Relaxed structures: Fm-3m Xe(110) on Pna21 ZnCl2(010)

3 cells of Xe(110) on 2 of ZnCl2(010), with [001] along [001]; the film is strained by −1.1% and −1.9% in the plane and +1.4% along its normal. The learned potential PET-MAD placed the film on the substrate, for up to three pairs of terminations. DFT then relaxed up to 6 Å on each side of the interface, with the rest of the substrate held and the rest of the film rigid, and the same atoms of each slab alone.

The interface (Cl40Xe27Zn20), relaxed in r2SCAN+rVV10:
87
Lattice="6.0558 0 0 0 12.7346 0 0 0 51.84" pbc="T T F"
Cl 3.925 2.832 6.596
Cl 3.925 9.199 6.596
Cl 0.866 0.463 6.835
Cl 0.866 6.831 6.835
Zn 2.947 1.141 7.363
Zn 2.947 7.508 7.363
Zn 0.008 5.844 8.698
Cl 3.795 5.902 8.702
Zn 0.008 12.212 8.698
Cl 3.795 12.269 8.702
Cl 0.779 3.71 8.794
Cl 0.779 10.078 8.794
Cl 0.765 0.525 10.586
Zn 0.001 2.659 10.649
Cl 3.779 2.723 10.645
Cl 0.765 6.892 10.586
Zn 0.001 9.026 10.649
Cl 3.779 9.091 10.645
Zn 3.016 3.723 12.54
Zn 3.016 10.09 12.54
Cl 0.743 3.648 12.553
Cl 3.781 5.857 12.56
Cl 0.743 10.015 12.553
Cl 3.781 12.224 12.56
Cl 0.743 0.464 14.413
Zn 3.016 0.539 14.426
Cl 3.781 2.673 14.406
Cl 0.743 6.832 14.413
Zn 3.016 6.907 14.426
Cl 3.781 9.041 14.406
Cl 0.754 3.694 16.326
Zn 6.044 5.828 16.305
Cl 3.771 5.903 16.319
Cl 0.754 10.061 16.326
Zn 6.044 12.195 16.305
Cl 3.771 12.27 16.319
Cl 0.754 0.51 18.171
Zn 6.044 2.644 18.192
Cl 3.771 2.719 18.178
Cl 0.754 6.878 18.171
Zn 6.044 9.011 18.192
Cl 3.771 9.087 18.178
Cl 0.751 3.637 20.092
Zn 3.027 3.709 20.081
Cl 3.776 5.851 20.106
Cl 0.753 9.997 20.093
Zn 3.031 10.071 20.084
Cl 3.806 12.202 20.09
Cl 3.821 2.663 21.924
Cl 3.789 9.024 21.947
Cl 0.809 0.413 22.023
Zn 3.082 0.518 21.984
Cl 0.743 6.846 22.033
Zn 3.016 6.889 21.997
Zn 5.933 5.22 23.321
Zn 6.022 11.616 23.431
Cl 3.836 5.842 23.826
Cl 3.908 12.263 23.84
Cl 0.822 3.519 24.109
Cl 0.898 9.968 24.344
Xe 3.517 3.333 26.972
Xe 3.28 7.7 27.19
Xe 3.256 11.864 27.532
Xe 0.311 5.48 29.395
Xe 0.291 1.282 29.55
Xe 0.267 9.705 29.573
Xe 3.318 3.356 31.738
Xe 3.323 7.583 31.772
Xe 3.337 11.837 31.841
Xe 0.292 1.203 33.983
Xe 0.292 5.448 33.983
Xe 0.292 9.693 33.983
Xe 3.32 3.326 36.178
Xe 3.32 7.571 36.178
Xe 3.32 11.816 36.178
Xe 0.292 1.203 38.373
Xe 0.292 5.448 38.373
Xe 0.292 9.693 38.373
Xe 3.313 3.32 40.614
Xe 3.313 7.565 40.614
Xe 3.313 11.81 40.614
Xe 0.279 1.204 42.834
Xe 0.279 5.449 42.834
Xe 0.279 9.694 42.834
Xe 3.308 3.339 45.134
Xe 3.308 7.584 45.134
Xe 3.308 11.829 45.134

The strained slab of Fm-3m Xe(110) alone (Xe27), relaxed in r2SCAN+rVV10:
27
Lattice="6.0558 0 0 0 12.7346 0 0 0 32" pbc="T T F"
Xe 3.326 3.311 7.045
Xe 3.302 7.559 7.044
Xe 3.285 11.804 7.064
Xe 0.279 1.189 9.34
Xe 0.29 5.434 9.34
Xe 0.272 9.675 9.34
Xe 3.315 7.556 11.548
Xe 3.323 3.313 11.561
Xe 3.312 11.802 11.568
Xe 0.294 1.186 13.805
Xe 0.294 5.431 13.805
Xe 0.294 9.676 13.805
Xe 3.322 3.308 16
Xe 3.322 7.553 16
Xe 3.322 11.798 16
Xe 0.294 1.186 18.195
Xe 0.294 5.431 18.195
Xe 0.294 9.676 18.195
Xe 3.315 3.303 20.436
Xe 3.315 7.548 20.436
Xe 3.315 11.793 20.436
Xe 0.281 1.187 22.657
Xe 0.281 5.432 22.657
Xe 0.281 9.677 22.657
Xe 3.31 3.321 24.956
Xe 3.31 7.566 24.956
Xe 3.31 11.811 24.956

The interface (Cl40Xe27Zn20), relaxed in r2SCAN+rVV10:
87
Lattice="6.0558 0 0 0 12.7346 0 0 0 53.76" pbc="T T F"
Cl 0.786 3.21 7.452
Cl 0.786 9.578 7.452
Cl 3.706 5.823 7.974
Cl 3.706 12.19 7.974
Zn 2.578 3.917 8.292
Zn 2.578 10.285 8.292
Cl 0.764 0.401 9.835
Zn 3.042 0.617 9.829
Cl 3.825 2.721 9.76
Cl 0.764 6.768 9.835
Zn 3.042 6.984 9.829
Cl 3.825 9.088 9.76
Cl 3.786 5.943 11.72
Cl 3.786 12.31 11.72
Cl 0.75 3.685 11.778
Zn 0.004 5.832 11.755
Cl 0.75 10.053 11.778
Zn 0.004 12.199 11.755
Cl 0.754 0.51 13.631
Cl 3.771 2.719 13.638
Cl 0.754 6.878 13.631
Cl 3.771 9.087 13.638
Zn 6.044 2.644 13.651
Zn 6.044 9.011 13.651
Cl 0.743 3.648 15.544
Zn 3.016 3.723 15.53
Cl 0.743 10.015 15.544
Zn 3.016 10.09 15.53
Cl 3.781 5.857 15.551
Cl 3.781 12.224 15.551
Cl 0.743 0.464 17.403
Zn 3.016 0.539 17.417
Cl 3.781 2.673 17.396
Cl 0.743 6.832 17.403
Zn 3.016 6.907 17.417
Cl 3.781 9.041 17.396
Cl 0.754 3.694 19.316
Zn 6.044 5.828 19.296
Cl 3.771 5.903 19.309
Cl 0.754 10.061 19.316
Zn 6.044 12.195 19.296
Cl 3.771 12.27 19.309
Cl 0.734 0.498 21.177
Zn 6.032 2.641 21.181
Cl 3.76 2.721 21.169
Cl 0.735 6.889 21.169
Zn 6.046 9.036 21.203
Cl 3.773 9.156 21.198
Cl 0.729 3.59 23.093
Zn 2.998 3.761 23.051
Cl 3.813 5.863 23.119
Cl 0.745 10.005 23.109
Zn 3.017 10.161 23.104
Cl 3.809 12.272 23.217
Zn 2.617 7.042 24.63
Zn 2.636 0.7 24.766
Cl 3.708 2.654 24.909
Cl 3.722 8.961 24.9
Cl 0.775 6.409 25.427
Cl 0.916 0.003 25.76
Xe 4.088 6.503 28.093
Xe 4.263 10.874 28.194
Xe 4.298 2.281 28.615
Xe 1.21 8.69 30.464
Xe 1.249 0.168 30.619
Xe 1.224 4.483 30.617
Xe 4.253 6.574 32.829
Xe 4.273 10.795 32.794
Xe 4.243 2.325 32.892
Xe 1.223 0.224 35.041
Xe 1.223 4.469 35.041
Xe 1.223 8.714 35.041
Xe 4.251 2.346 37.236
Xe 4.251 6.591 37.236
Xe 4.251 10.836 37.236
Xe 1.223 0.224 39.431
Xe 1.223 4.469 39.431
Xe 1.223 8.714 39.431
Xe 4.244 2.341 41.672
Xe 4.244 6.586 41.672
Xe 4.244 10.831 41.672
Xe 1.209 0.225 43.892
Xe 1.209 4.47 43.892
Xe 1.209 8.715 43.892
Xe 4.239 2.36 46.192
Xe 4.239 6.604 46.192
Xe 4.239 10.849 46.192
